Relaxed point defects in Mg2NCl (R-3m)

Each is one defect in a periodic cell, named by the atoms that it adds and removes. Nearby atoms may have rearranged, and its site needn't be the most stable one. Unless it was free, the lattice is the bulk crystal's, which may come from another functional.

One interstitial Mg atom (Cl16Mg33N16, charge +2), loosely relaxed in r2SCAN:
65
Lattice="6.5865 -3.8027 -5.939 0 7.6054 -5.939 6.5865 3.8027 5.939" pbc="T T T"
N 6.591 3.804 -11.825
Cl 4.941 2.853 -8.888
Cl 9.749 5.625 -8.789
Mg 8.15 1.001 -7.088
Mg 4.942 6.559 -7.086
Mg 4.942 0.962 -6.963
Mg 3.303 3.799 -6.963
Mg 6.58 3.799 -6.963
Mg 6.569 -1.907 -6.898
Mg 9.879 3.825 -6.899
Mg 1.633 6.644 -6.899
Mg 8.253 6.643 -6.899
Mg 11.528 6.656 -6.633
N 6.583 1.905 -5.961
N 4.942 4.749 -5.963
N 4.942 -0.936 -5.925
N 1.661 4.748 -5.93
N 8.223 4.747 -5.929
N 11.529 4.749 -5.886
N 9.88 7.607 -5.886
Mg 6.567 0.024 -4.969
Mg 4.942 2.852 -4.967
Mg 8.203 2.86 -4.969
Mg 3.305 5.672 -4.969
Mg 6.579 5.672 -4.969
Mg 9.833 5.675 -4.85
Cl 8.282 0.922 -3.052
Cl 6.581 -1.893 -2.99
Cl 0.012 3.807 -2.991
Cl 9.871 3.807 -2.99
Cl 1.65 6.645 -2.99
Cl 8.233 6.646 -2.989
Cl 4.943 6.709 -3.046
Cl 4.942 0.984 -2.896
Cl 3.323 3.788 -2.903
Cl 6.56 3.788 -2.901
Cl 6.719 9.429 -2.851
Cl 11.528 1.102 -2.839
Mg 8.319 4.805 -1.148
Mg 3.254 1.878 -1.013
Mg 6.632 1.877 -1.016
Mg 9.903 1.895 -0.958
Mg 4.942 4.806 -1.012
Mg 6.592 7.628 -0.959
N 3.268 -0.025 -0.059
N 6.617 -0.026 -0.06
N 1.613 2.842 -0.064
N 8.271 2.842 -0.065
N 3.286 5.742 -0.061
N 6.597 5.742 -0.06
N 9.887 5.708 -0.023
N 4.94 2.855 0.262
Mg 4.943 0.635 0.824
Mg 3.023 3.96 0.82
Mg 6.859 3.959 0.82
Mg 1.63 0.939 0.987
Mg 8.254 0.94 0.987
Mg 9.903 3.827 0.97
Mg 4.942 6.674 0.99
Mg 8.267 6.662 0.97
Mg 11.528 1.008 1.092
Mg 6.638 9.477 1.09
Mg 4.941 2.854 2.231
Cl 8.188 4.724 2.885
Cl 9.887 1.909 2.95

One interstitial Mg atom (Cl16Mg33N16, charge +1, atomic moments summing to 0.4 μB), loosely relaxed in r2SCAN:
65
Lattice="6.5865 -3.8027 -5.939 0 7.6054 -5.939 6.5865 3.8027 5.939" pbc="T T T"
N 6.595 3.832 -11.817
Cl 4.942 2.836 -8.879
Cl 9.66 5.713 -8.653
Mg 8.176 1.005 -7.065
Mg 4.941 6.532 -7.135
Mg 4.942 0.953 -6.964
Mg 3.291 3.79 -6.97
Mg 6.592 3.79 -6.971
Mg 6.597 -1.896 -6.907
Mg 9.88 3.86 -6.903
Mg 1.628 6.657 -6.888
Mg 8.257 6.657 -6.888
Mg 11.529 6.693 -6.724
N 6.583 1.904 -5.97
N 9.86 1.991 -5.994
N 4.942 4.741 -5.965
N 3.269 7.538 -6.021
N 6.615 7.537 -6.022
N 4.942 -0.933 -5.945
N 1.652 4.748 -5.917
N 8.231 4.747 -5.918
N 11.529 4.791 -5.879
N 9.877 7.634 -5.879
Mg 6.581 0.028 -4.963
Mg 4.942 2.843 -4.968
Mg 8.204 2.869 -4.959
Mg 3.274 5.621 -4.974
Mg 6.61 5.621 -4.974
Mg 4.942 7.948 -5.016
Mg 9.854 5.707 -4.864
Cl 8.252 0.962 -3.052
Cl 3.33 -1.905 -3.014
Cl 6.551 -1.904 -3.014
Cl 3.293 3.797 -2.973
Cl 6.59 3.798 -2.973
Cl 9.899 3.77 -2.966
Cl 1.635 6.644 -2.993
Cl 8.248 6.644 -2.994
Cl 4.941 0.991 -2.919
Cl 4.941 6.615 -2.9
Cl 6.81 9.515 -2.711
Mg 8.296 4.809 -1.127
Mg 9.874 1.907 -0.967
Mg 4.942 4.868 -1.039
Mg 6.591 7.664 -0.964
Mg 3.352 1.912 -0.919
Mg 6.533 1.911 -0.92
N 6.61 5.795 -0.056
N 1.649 2.867 -0.033
N 8.235 2.867 -0.033
N 9.887 5.708 -0.031
N 4.942 3.055 0.078
Mg 6.79 4.018 0.849
Mg 3.094 4.018 0.851
Mg 1.664 0.955 1
Mg 8.22 0.954 0.998
Mg 9.889 3.831 0.976
Mg 4.942 6.707 0.987
Mg 8.265 6.671 0.98
Mg 11.529 1.014 1.064
Mg 6.617 9.51 1.077
Mg 4.942 2.518 2.021
Cl 8.217 4.764 2.886
Cl 4.941 4.695 3.009
Cl 6.57 7.573 2.973

Cl in place of one Mg atom (Cl17Mg31N16, charge +1), loosely relaxed in r2SCAN:
64
Lattice="6.5865 -3.8027 -5.939 0 7.6054 -5.939 6.5865 3.8027 5.939" pbc="T T T"
Cl 6.577 0.045 -8.807
Cl 3.316 5.687 -8.812
Mg 6.596 -1.886 -6.975
Mg 8.282 0.977 -6.962
Mg 9.861 3.862 -6.953
Mg 8.277 6.607 -6.956
Mg 1.665 6.653 -6.974
Mg 4.985 6.686 -6.968
Mg 11.563 6.674 -7.03
Mg 4.861 0.905 -6.94
Mg 3.217 3.753 -6.941
Cl 6.075 3.5 -6.751
N 9.869 1.926 -5.966
N 6.604 7.579 -5.969
N 4.955 -0.93 -5.911
N 8.219 -0.91 -5.942
N 3.291 1.895 -5.91
N 6.524 2.063 -5.871
N 5.046 4.607 -5.89
N 1.676 4.753 -5.908
N 3.321 7.57 -5.942
N 8.41 4.854 -5.791
Mg 10.002 5.772 -5.001
Mg 8.318 2.995 -4.925
Mg 6.752 5.701 -4.93
Mg 6.584 -0.21 -4.802
Mg 3.11 5.806 -4.797
Mg 4.762 2.746 -4.686
Cl 11.389 6.59 -3.289
Cl 8.184 0.966 -3.09
Cl 4.928 6.602 -3.098
Cl 6.571 -1.912 -2.994
Cl 4.933 0.933 -2.985
Cl 1.669 0.968 -2.975
Cl 3.274 3.807 -2.989
Cl 6.554 3.787 -2.981
Cl 1.632 6.652 -2.987
Cl 9.874 3.759 -2.873
Cl 8.19 6.676 -2.867
Mg 3.295 1.902 -0.97
Mg 6.597 1.901 -1.001
Mg 9.888 1.922 -1.031
Mg 8.218 4.744 -0.996
Mg 4.947 4.761 -0.999
Mg 6.613 7.603 -1.026
N 9.907 0.049 -0.091
N 4.999 8.553 -0.089
N 4.933 2.846 -0.015
N 8.228 2.848 0
N 6.584 5.7 0.003
Mg 8.257 0.932 0.947
Mg 4.94 6.68 0.949
Mg 1.629 0.939 1.004
Mg 4.969 0.935 1.005
Mg 11.539 0.922 0.955
Mg 3.298 3.831 1.006
Mg 6.57 3.791 1.003
Mg 9.845 3.76 1.017
Mg 8.187 6.642 1.018
Mg 6.571 9.529 0.956
Cl 3.288 1.899 2.922
Cl 6.598 1.905 2.926
Cl 4.949 4.767 2.93
N 6.616 3.818 5.88

Cl in place of one Mg atom (Cl17Mg31N16, charge +3), loosely relaxed in r2SCAN:
64
Lattice="6.5865 -3.8027 -5.939 0 7.6054 -5.939 6.5865 3.8027 5.939" pbc="T T T"
Cl 6.586 0.043 -8.836
Cl 3.327 5.686 -8.835
Cl 9.848 5.689 -8.844
Mg 6.585 -1.902 -7.008
Mg 4.873 0.943 -7.017
Mg 8.297 0.945 -7.011
Mg 3.253 3.755 -7.013
Mg 9.916 3.756 -7.009
Mg 1.646 6.655 -7.003
Mg 4.964 6.718 -7.01
Mg 8.207 6.717 -7.011
Mg 11.524 6.655 -7.006
Cl 6.589 3.805 -6.562
N 4.956 -0.915 -5.951
N 8.218 -0.916 -5.951
N 3.312 1.913 -5.961
N 9.864 1.911 -5.959
N 6.593 2.247 -5.968
N 5.239 4.588 -5.971
N 7.95 4.59 -5.972
N 6.585 7.591 -5.959
N 1.684 4.751 -5.947
N 11.488 4.75 -5.95
N 3.316 7.577 -5.947
N 9.854 7.575 -5.949
Mg 6.587 -0.28 -4.801
Mg 4.806 2.773 -4.774
Mg 8.374 2.77 -4.769
Mg 3.049 5.846 -4.797
Mg 10.109 5.837 -4.804
Mg 6.587 5.868 -4.77
Cl 6.586 -1.893 -2.996
Cl 1.669 0.964 -2.981
Cl 4.967 0.957 -3.046
Cl 8.208 0.955 -3.04
Cl 11.507 0.966 -2.979
Cl 3.312 3.826 -3.049
Cl 6.586 3.805 -2.998
Cl 9.863 3.824 -3.042
Cl 4.933 6.632 -3.044
Cl 8.239 6.631 -3.042
Cl 1.663 6.652 -2.99
Cl 11.514 6.654 -2.996
Cl 6.589 9.484 -2.984
Mg 3.289 1.901 -1.008
Mg 6.585 1.928 -0.995
Mg 9.884 1.901 -1.004
Mg 4.959 4.746 -0.996
Mg 8.212 4.747 -0.995
Mg 6.587 7.614 -1.005
N 4.931 2.852 -0.013
N 8.241 2.852 -0.012
N 6.586 5.716 -0.01
Mg 1.625 0.938 0.98
Mg 11.544 0.934 0.98
Mg 4.94 0.971 0.994
Mg 8.232 0.969 0.992
Mg 3.307 3.796 0.994
Mg 6.587 3.805 1.016
Mg 9.868 3.796 0.993
Mg 4.952 6.648 0.993
Mg 8.221 6.649 0.993
Mg 6.581 9.531 0.981
N 6.585 3.803 5.901

Cl in place of one Mg atom (Cl17Mg31N16, charge -1), loosely relaxed in r2SCAN:
64
Lattice="6.5865 -3.8027 -5.939 0 7.6054 -5.939 6.5865 3.8027 5.939" pbc="T T T"
Mg 6.582 -1.859 -6.986
Mg 8.467 0.856 -7.016
Mg 9.87 3.862 -6.954
Mg 1.639 6.686 -6.991
Mg 11.526 6.688 -6.992
Cl 6.577 2.33 -6.888
Mg 3.296 3.859 -6.948
Mg 4.909 6.623 -6.932
Mg 8.252 6.626 -6.934
N 8.229 -0.911 -5.964
N 6.581 7.576 -5.962
N 4.772 4.825 -5.83
N 8.391 4.826 -5.836
N 6.59 1.948 -5.162
Mg 6.582 5.512 -5.168
Mg 3.209 5.783 -4.955
Mg 9.953 5.784 -4.962
Mg 4.827 2.99 -4.89
Mg 8.344 2.997 -4.892
Mg 6.58 -0.104 -4.84
Cl 1.725 6.696 -3.234
Cl 11.424 6.69 -3.234
Cl 6.577 -1.887 -3.071
Cl 9.879 -1.858 -2.997
Cl 8.257 0.95 -2.874
Cl 4.895 0.956 -2.881
Cl 3.283 3.79 -2.934
Cl 9.872 3.792 -2.935
Cl 4.928 6.717 -2.901
Cl 8.228 6.714 -2.903
Cl 6.573 3.882 -2.797
Mg 11.277 4.656 -1.089
Mg 6.583 7.627 -1.054
Mg 3.324 1.904 -0.989
Mg 6.581 1.898 -0.999
Mg 9.837 1.905 -0.991
Mg 4.982 4.772 -0.986
Mg 8.177 4.772 -0.987
N 4.969 8.584 -0.051
N 3.27 0.048 -0.041
N 9.892 0.05 -0.041
N 4.939 2.863 0.023
N 8.224 2.863 0.024
N 11.519 2.892 -0.028
N 3.305 5.72 -0.001
N 6.581 5.719 0.02
N 9.859 5.718 -0.003
N 8.194 8.583 -0.05
Mg 6.582 9.552 0.939
Mg 4.947 0.911 0.989
Mg 8.215 0.911 0.991
Mg 1.623 0.96 0.962
Mg 11.538 0.96 0.963
Mg 3.312 3.811 1.045
Mg 6.582 3.8 1.022
Mg 9.854 3.813 1.042
Mg 4.968 6.701 0.956
Mg 8.195 6.7 0.957
Cl 6.579 1.939 2.927
Cl 9.862 1.945 2.943
Cl 4.937 4.777 2.942
Cl 8.219 4.779 2.941
Cl 6.575 7.582 2.887
N 6.581 3.85 5.849

Cl in place of one Mg atom (Cl17Mg31N16, charge -3), loosely relaxed in r2SCAN:
64
Lattice="6.5865 -3.8027 -5.939 0 7.6054 -5.939 6.5865 3.8027 5.939" pbc="T T T"
Cl 9.82 5.67 -8.865
Cl 7.345 4.002 -7.342
Mg 6.582 -1.881 -6.994
Mg 3.301 3.804 -6.963
Mg 4.971 6.589 -6.953
Mg 1.642 6.659 -7.047
Mg 11.498 6.653 -6.965
Mg 4.959 0.937 -6.888
Mg 8.142 1.045 -6.869
Mg 9.727 3.944 -6.675
Mg 8.286 6.485 -6.689
N 9.836 1.936 -5.913
N 6.59 7.566 -5.94
N 4.79 4.812 -5.835
N 6.524 1.698 -5.716
N 8.495 4.967 -5.217
Mg 4.999 2.905 -5.098
Mg 3.221 5.723 -5.064
Mg 8.031 2.956 -4.99
Mg 6.544 5.557 -4.985
Mg 6.561 -0.107 -4.925
Mg 10.113 5.853 -4.718
Cl 1.763 6.422 -3.499
Cl 6.445 -1.747 -3.301
Cl 11.527 6.672 -3.005
Cl 4.872 0.947 -2.87
Cl 8.26 0.945 -2.882
Cl 3.277 3.742 -2.887
Cl 4.953 6.671 -2.917
Cl 6.553 3.785 -2.831
Cl 9.954 3.761 -2.761
Cl 8.219 6.74 -2.761
Mg 3.299 1.926 -1.034
Mg 6.583 1.868 -1.015
Mg 9.851 1.904 -1.014
Mg 4.886 4.778 -1.005
Mg 8.226 4.753 -1.023
Mg 6.556 7.575 -1.041
N 3.286 0.025 -0.097
N 11.496 2.82 -0.052
N 8.193 8.536 -0.124
N 9.92 0.041 0.013
N 1.65 2.832 -0.036
N 4.919 2.85 0.019
N 8.206 2.843 0.019
N 6.555 5.696 0.02
N 9.862 5.698 0.005
N 4.978 8.575 0.01
Mg 1.632 0.916 0.936
Mg 11.561 0.975 0.941
Mg 8.233 6.679 0.949
Mg 6.635 9.516 0.897
Mg 4.917 0.905 0.957
Mg 8.23 0.926 1.003
Mg 3.24 3.814 0.985
Mg 6.56 3.795 0.978
Mg 9.883 3.799 0.98
Mg 4.914 6.671 1.008
Cl 6.534 1.913 2.903
Cl 9.822 1.927 2.928
Cl 4.925 4.718 2.923
Cl 8.187 4.737 2.914
Cl 6.592 7.576 2.974
N 6.581 3.806 5.816

Cl in place of one Mg atom (Cl17Mg31N16, charge +2, atomic moments summing to 0.7 μB), loosely relaxed in r2SCAN:
64
Lattice="6.5865 -3.8027 -5.939 0 7.6054 -5.939 6.5865 3.8027 5.939" pbc="T T T"
Cl 6.586 0.031 -8.841
Cl 3.315 5.693 -8.841
Mg 6.591 -1.893 -6.984
Mg 4.854 0.918 -6.985
Mg 8.282 0.96 -6.989
Mg 3.224 3.753 -6.981
Mg 9.917 3.835 -6.979
Mg 1.658 6.657 -6.982
Mg 4.968 6.699 -6.993
Mg 8.271 6.676 -6.98
Mg 11.56 6.675 -7
Cl 6.32 3.644 -6.664
N 9.859 1.932 -5.966
N 6.512 2.106 -5.953
N 5.079 4.579 -5.963
N 6.597 7.578 -5.969
N 4.956 -0.921 -5.927
N 8.218 -0.91 -5.945
N 1.684 4.757 -5.922
N 3.32 7.577 -5.945
N 8.399 4.857 -5.815
Mg 8.348 2.926 -4.866
Mg 6.704 5.771 -4.871
Mg 10.042 5.796 -4.903
Mg 6.589 -0.232 -4.8
Mg 3.094 5.827 -4.795
Mg 4.76 2.747 -4.734
Cl 8.198 0.967 -3.07
Cl 6.582 3.8 -3.07
Cl 4.938 6.614 -3.079
Cl 11.432 6.604 -3.111
Cl 6.586 -1.903 -2.99
Cl 9.874 -1.903 -2.97
Cl 4.954 0.948 -3.012
Cl 1.669 0.966 -2.977
Cl 3.298 3.818 -3.008
Cl 1.651 6.656 -2.979
Cl 9.869 3.777 -2.938
Cl 8.202 6.661 -2.931
Mg 3.289 1.905 -0.989
Mg 6.592 1.908 -1.004
Mg 9.89 1.914 -1.017
Mg 8.213 4.746 -0.996
Mg 4.944 4.763 -1.002
Mg 6.603 7.616 -1.014
N 0.022 0.012 -0.035
N 9.896 0.023 -0.032
N 8.23 2.847 -0.013
N 4.931 2.851 -0.023
N 6.58 5.708 -0.013
N 9.871 5.701 0.006
N 4.969 8.563 -0.035
Mg 1.635 0.945 0.998
Mg 4.957 0.948 0.998
Mg 11.55 0.934 0.987
Mg 8.243 0.958 0.976
Mg 3.297 3.824 1
Mg 6.573 3.797 0.997
Mg 9.849 3.776 1.007
Mg 8.197 6.646 1.008
Mg 4.954 6.665 0.975
Mg 6.586 9.532 0.985
Cl 6.594 1.896 2.941
Cl 4.94 4.764 2.946

Cl in place of one Mg atom (Cl17Mg31N16, charge -2, atomic moments summing to 0.7 μB), loosely relaxed in r2SCAN:
64
Lattice="6.5865 -3.8027 -5.939 0 7.6054 -5.939 6.5865 3.8027 5.939" pbc="T T T"
Cl 4.977 2.876 -8.924
Cl 7.537 4.365 -7.23
Mg 6.576 -1.904 -7.022
Mg 4.96 0.948 -6.954
Mg 11.503 6.643 -6.981
Mg 1.637 6.65 -7.02
Mg 8.184 0.977 -6.929
Mg 3.296 3.828 -6.949
Mg 4.936 6.6 -6.922
Mg 9.849 3.844 -6.743
Mg 8.251 6.613 -6.732
N 9.847 1.914 -5.905
N 11.535 4.764 -5.923
N 6.578 7.573 -5.901
N 9.892 7.612 -5.92
N 6.569 1.726 -5.822
N 4.778 4.827 -5.817
Mg 5.038 2.908 -5.148
N 8.417 4.858 -5.12
Mg 6.551 -0.093 -4.994
Mg 3.193 5.721 -4.991
Mg 8.091 2.803 -4.924
Mg 6.474 5.599 -4.922
Mg 10.112 5.837 -4.729
Cl 6.422 -1.757 -3.378
Cl 1.69 6.441 -3.367
Cl 4.879 0.945 -2.889
Cl 8.24 0.936 -2.885
Cl 3.256 3.756 -2.886
Cl 4.929 6.671 -2.877
Cl 6.533 3.776 -2.831
Cl 9.923 3.782 -2.834
Cl 8.234 6.707 -2.831
Mg 3.294 1.904 -1.043
Mg 6.564 1.875 -0.996
Mg 9.834 1.902 -1.021
Mg 4.905 4.752 -0.997
Mg 8.222 4.752 -1.017
Mg 6.563 7.572 -1.019
N 3.267 0.017 -0.062
N 1.647 2.825 -0.065
N 11.481 2.825 -0.099
N 8.184 8.535 -0.095
N 4.923 2.844 0.016
N 8.211 2.843 0.015
N 6.566 5.692 0.016
N 9.877 5.706 -0.021
Mg 1.609 0.932 0.935
Mg 11.548 0.974 0.923
Mg 6.617 9.516 0.925
Mg 4.895 0.927 0.982
Mg 8.22 0.967 1.042
Mg 3.25 3.776 0.979
Mg 6.57 3.794 0.988
Mg 9.898 3.814 0.96
Mg 4.944 6.638 1.038
Mg 8.25 6.667 0.963
Cl 3.286 1.895 2.93
Cl 6.549 1.897 2.924
Cl 9.823 1.913 2.942
Cl 4.915 4.723 2.927
Cl 8.192 4.731 2.909
Cl 6.567 7.553 2.933
N 6.565 3.792 5.82

N in place of one Cl atom (Cl15Mg32N17, charge -2), relaxed in r2SCAN:
64
Lattice="6.5865 -3.8027 -5.939 0 7.6054 -5.939 6.5865 3.8027 5.939" pbc="T T T"
Cl 4.955 2.863 -8.896
Cl 8.221 2.862 -8.896
Cl 6.587 5.692 -8.898
Mg 6.589 -1.874 -6.943
Mg 1.667 6.65 -6.943
Mg 11.508 6.647 -6.943
Mg 4.944 1.04 -6.834
Mg 8.231 1.042 -6.831
Mg 3.368 3.766 -6.836
Mg 6.589 3.808 -6.799
Mg 9.805 3.765 -6.833
Mg 5.013 6.616 -6.838
Mg 8.162 6.614 -6.836
N 4.942 -0.947 -5.942
N 3.299 1.907 -5.94
N 6.587 1.913 -5.854
N 9.878 1.906 -5.943
N 1.648 4.756 -5.945
N 4.947 4.754 -5.857
N 8.228 4.753 -5.853
Mg 6.588 -0.005 -4.913
Mg 3.287 5.709 -4.915
Mg 9.888 5.71 -4.913
Mg 5.153 2.979 -4.571
Mg 8.012 2.982 -4.559
Mg 6.586 5.459 -4.572
Cl 3.295 -1.899 -2.973
Cl 4.906 0.894 -2.974
Cl 8.269 0.892 -2.971
Cl 3.23 3.806 -2.974
N 6.588 3.805 -2.969
Cl 9.945 3.807 -2.971
Cl 4.909 6.716 -2.977
Cl 8.267 6.718 -2.975
Mg 6.588 2.139 -1.371
Mg 5.161 4.629 -1.386
Mg 8.023 4.633 -1.378
Mg 3.287 1.901 -1.034
Mg 9.89 1.901 -1.033
Mg 6.587 7.618 -1.034
N 4.948 2.857 -0.093
N 8.229 2.858 -0.094
N 6.588 5.699 -0.094
N 0.001 0.002 -0.005
N 3.297 0.003 -0.004
N 6.588 0.004 -0.004
N 9.878 0.002 -0.004
N 1.65 2.856 -0.002
N 4.939 8.557 -0.004
Mg 5.013 0.997 0.89
Mg 8.163 0.997 0.889
Mg 3.37 3.848 0.885
Mg 6.588 3.804 0.851
Mg 9.808 3.846 0.886
Mg 4.942 6.568 0.883
Mg 8.233 6.571 0.884
Mg 1.667 0.963 0.996
Mg 11.509 0.962 0.995
Mg 6.587 9.485 0.996
Cl 6.588 1.921 2.949
Cl 4.957 4.747 2.948
Cl 8.22 4.748 2.947
Cl 3.293 1.906 2.965
Cl 6.586 7.608 2.965

N in place of one Mg atom (Cl16Mg31N17, charge +1), loosely relaxed in r2SCAN:
64
Lattice="6.5865 -3.8027 -5.939 0 7.6054 -5.939 6.5865 3.8027 5.939" pbc="T T T"
Cl 8.213 2.869 -8.925
Cl 6.582 5.675 -8.94
Cl 6.588 0.035 -8.837
Cl 3.324 5.691 -8.831
Mg 6.6 -1.87 -6.979
Mg 4.838 0.954 -6.984
Mg 8.225 1.042 -6.991
Mg 3.248 3.72 -6.977
Mg 5.009 6.61 -6.994
Mg 1.68 6.654 -6.977
Mg 11.577 6.686 -6.992
Mg 9.872 3.896 -6.941
Mg 8.307 6.608 -6.943
N 6.183 3.564 -6.548
N 8.211 -0.889 -5.954
N 9.842 1.945 -5.974
N 6.394 2.323 -5.989
N 5.204 4.367 -5.999
N 3.331 7.562 -5.952
N 6.603 7.553 -5.979
N 4.969 -0.892 -5.922
N 1.713 4.754 -5.916
N 8.449 4.884 -5.783
Mg 8.303 3.04 -4.954
Mg 6.777 5.672 -4.958
Mg 10.033 5.795 -4.926
Mg 6.589 -0.244 -4.768
Mg 3.078 5.837 -4.759
Mg 4.744 2.738 -4.716
Cl 8.177 0.983 -3.119
Cl 4.942 6.588 -3.129
Cl 11.452 6.609 -3.079
Cl 4.941 0.941 -2.988
Cl 1.665 0.962 -2.977
Cl 3.286 3.81 -2.985
Cl 6.582 3.799 -3.015
Cl 9.885 3.763 -2.888
Cl 8.202 6.683 -2.882
Mg 3.29 1.905 -0.99
Mg 6.592 1.888 -1.015
Mg 9.903 1.928 -1.018
Mg 8.198 4.738 -1.007
Mg 4.929 4.769 -1.013
Mg 6.621 7.618 -1.017
N 0.042 0.025 -0.04
N 9.932 0.062 -0.045
N 4.926 2.847 -0.027
N 8.222 2.839 -0.009
N 6.568 5.705 -0.007
N 9.84 5.684 0.02
N 5.019 8.574 -0.048
Mg 4.965 0.918 0.978
Mg 8.251 0.932 0.956
Mg 11.562 0.944 0.988
Mg 1.642 0.953 1.008
Mg 3.277 3.843 0.981
Mg 6.558 3.787 0.989
Mg 9.844 3.775 1.003
Mg 8.19 6.64 1.006
Mg 4.933 6.683 0.957
Mg 6.598 9.541 0.988
Cl 3.299 1.907 2.945
Cl 6.597 1.9 2.93
Cl 4.946 4.765 2.938

N in place of one Mg atom (Cl16Mg31N17, charge +3), loosely relaxed in r2SCAN:
64
Lattice="6.5865 -3.8027 -5.939 0 7.6054 -5.939 6.5865 3.8027 5.939" pbc="T T T"
Cl 4.956 2.865 -8.904
Cl 8.217 2.866 -8.902
Cl 6.586 5.686 -8.909
Cl 6.585 0.054 -8.816
Cl 3.337 5.681 -8.813
Cl 9.836 5.681 -8.814
Mg 6.586 -1.891 -7.009
Mg 4.878 0.98 -7.023
Mg 8.291 0.985 -7.02
Mg 3.287 3.74 -7.02
Mg 9.885 3.74 -7.016
Mg 1.655 6.652 -7.006
Mg 4.995 6.692 -7.016
Mg 8.177 6.69 -7.015
Mg 11.519 6.653 -7.007
N 6.589 3.807 -6.108
N 4.957 -0.906 -5.954
N 8.215 -0.904 -5.954
N 6.59 2.432 -6.005
N 5.398 4.491 -6.01
N 7.78 4.493 -6.01
N 1.693 4.75 -5.952
N 11.48 4.75 -5.952
N 9.85 7.568 -5.95
N 3.322 7.569 -5.95
Mg 6.586 -0.311 -4.774
Mg 4.792 2.764 -4.804
Mg 8.384 2.764 -4.802
Mg 3.021 5.861 -4.769
Mg 6.585 5.881 -4.798
Mg 10.149 5.859 -4.77
Cl 4.97 0.958 -3.062
Cl 8.204 0.959 -3.061
Cl 3.314 3.829 -3.067
Cl 9.859 3.829 -3.065
Cl 4.931 6.63 -3.06
Cl 8.242 6.629 -3.06
Cl 1.669 0.966 -2.987
Cl 11.505 0.967 -2.986
Cl 6.588 3.806 -3.035
Cl 6.587 9.485 -2.991
Mg 3.286 1.9 -1.017
Mg 6.587 1.925 -1.012
Mg 9.886 1.898 -1.016
Mg 4.959 4.745 -1.011
Mg 8.214 4.745 -1.01
Mg 6.587 7.617 -1.015
N 6.586 -0.003 -0.028
N 4.932 2.849 -0.026
N 8.241 2.849 -0.025
N 3.289 5.707 -0.03
N 6.587 5.715 -0.024
N 9.886 5.708 -0.031
Mg 1.625 0.941 0.982
Mg 11.547 0.938 0.982
Mg 4.942 0.968 0.977
Mg 8.229 0.967 0.976
Mg 3.308 3.798 0.975
Mg 6.587 3.803 1.001
Mg 9.865 3.798 0.975
Mg 4.952 6.645 0.975
Mg 8.222 6.645 0.976
Mg 6.586 9.531 0.98
N 6.587 3.804 5.899

N in place of one Mg atom (Cl16Mg31N17, charge -1, atomic moments summing to 1.3 μB), loosely relaxed in r2SCAN:
64
Lattice="6.5865 -3.8027 -5.939 0 7.6054 -5.939 6.5865 3.8027 5.939" pbc="T T T"
Mg 3.158 3.674 -7.081
Mg 4.983 6.839 -7.081
Mg 6.613 -1.93 -6.958
Mg 5.011 0.913 -6.964
Mg 1.683 6.634 -6.97
Mg 8.3 6.61 -6.965
Mg 11.563 6.645 -6.959
Mg 8.203 0.923 -6.921
Mg 9.888 3.842 -6.923
N 4.811 4.832 -6.562
N 3.315 1.884 -5.954
N 1.682 4.728 -5.956
N 3.332 7.585 -5.954
N 6.611 7.592 -5.952
N 6.586 1.705 -5.839
N 8.402 4.85 -5.837
N 4.99 4.716 -5.278
Mg 8.085 2.936 -5.184
Mg 6.62 -0.119 -4.921
Mg 5.034 2.647 -4.945
Mg 6.805 5.718 -4.949
Mg 9.999 5.732 -4.92
Mg 3.175 5.769 -4.842
Cl 6.586 -1.861 -3.079
Cl 11.491 6.631 -3.077
Cl 1.648 6.654 -3.066
Cl 8.271 0.919 -2.899
Cl 4.912 0.974 -2.935
Cl 3.266 3.777 -2.901
Cl 6.628 3.774 -2.869
Cl 9.922 3.781 -2.9
Cl 4.946 6.687 -2.902
Cl 8.201 6.662 -2.934
Mg 3.31 1.912 -0.975
Mg 6.626 1.921 -1.003
Mg 9.909 1.882 -1.043
Mg 8.234 4.708 -1.003
Mg 4.943 4.751 -1.009
Mg 6.586 7.584 -0.977
N 9.928 0.01 -0.03
N 1.68 2.801 -0.009
N 4.959 2.843 0.014
N 8.247 2.841 0.003
N 11.539 2.802 -0.03
N 3.286 5.708 -0.027
N 6.602 5.691 0.015
N 5 8.55 -0.009
Mg 1.654 0.927 0.997
Mg 4.97 0.933 1.014
Mg 8.286 0.948 0.955
Mg 11.56 0.928 0.984
Mg 3.284 3.821 0.995
Mg 6.595 3.797 1.007
Mg 9.904 3.753 0.953
Mg 8.261 6.634 1.013
Mg 4.918 6.651 0.995
Mg 6.609 9.508 0.999
Cl 9.836 1.926 2.875
Cl 4.962 4.739 2.934
Cl 3.314 1.892 2.954
Cl 6.59 1.903 2.954
Cl 8.234 4.75 2.954
Cl 6.603 7.59 2.957
N 6.626 3.777 5.895
